Relaxed crystal structures

Pt2HfIn (P63/mmc), relaxed in r2SCAN:
{"group": "P6_3/mmc", "cell": {"a": 4.465, "c": 8.577}, "sites": [["Hf", "2c", "1/3", "2/3", 0.25], ["In", "2a", 0, 0, 0], ["Pt", "4f", "1/3", "2/3", 0.5907]]}

HfMo2 (P63/mmc), relaxed in r2SCAN:
{"group": "P6_3/mmc", "cell": {"a": 5.378, "c": 8.606}, "sites": [["Hf", "4f", "1/3", "2/3", 0.06], ["Mo", "2a", 0, 0, 0], ["Mo", "6h", 0.8304, 0.6608, 0.25]]}

Pt2HfGa (P63/mmc), relaxed in r2SCAN:
{"group": "P6_3/mmc", "cell": {"a": 4.272, "c": 8.604}, "sites": [["Hf", "2c", "1/3", "2/3", 0.25], ["Ga", "2a", 0, 0, 0], ["Pt", "4f", "1/3", "2/3", 0.5884]]}

Pt2HfGe (P63/mmc), relaxed in r2SCAN:
{"group": "P6_3/mmc", "cell": {"a": 4.286, "c": 8.603}, "sites": [["Hf", "2c", "1/3", "2/3", 0.25], ["Ge", "2a", 0, 0, 0], ["Pt", "4f", "1/3", "2/3", 0.5892]]}

Pt2HfSi (P63/mmc), relaxed in r2SCAN:
{"group": "P6_3/mmc", "cell": {"a": 4.2, "c": 8.622}, "sites": [["Hf", "2c", "1/3", "2/3", 0.25], ["Si", "2a", 0, 0, 0], ["Pt", "4f", "1/3", "2/3", 0.586]]}

Hf2Mo3Re (P63/mmc), relaxed in r2SCAN:
{"group": "P6_3/mmc", "cell": {"a": 5.315, "c": 8.702}, "sites": [["Hf", "4f", "1/3", "2/3", 0.0587], ["Re", "2a", 0, 0, 0], ["Mo", "6h", 0.8304, 0.6608, 0.25]]}

Hf2Mo3Os (P63/mmc), relaxed in r2SCAN:
{"group": "P6_3/mmc", "cell": {"a": 5.238, "c": 8.851}, "sites": [["Hf", "4f", "1/3", "2/3", 0.0577], ["Os", "2a", 0, 0, 0], ["Mo", "6h", 0.8301, 0.6602, 0.25]]}

Hf2W3Re (P63/mmc), relaxed in r2SCAN:
{"group": "P6_3/mmc", "cell": {"a": 5.345, "c": 8.696}, "sites": [["Hf", "4f", "1/3", "2/3", 0.0595], ["Re", "2a", 0, 0, 0], ["W", "6h", 0.8307, 0.6614, 0.25]]}

Hf2Cr3Re (P63/mmc), relaxed in r2SCAN:
{"group": "P6_3/mmc", "cell": {"a": 5.06, "c": 8.359}, "sites": [["Hf", "4f", "1/3", "2/3", 0.0616], ["Re", "2a", 0, 0, 0], ["Cr", "6h", 0.8277, 0.6554, 0.25]]}
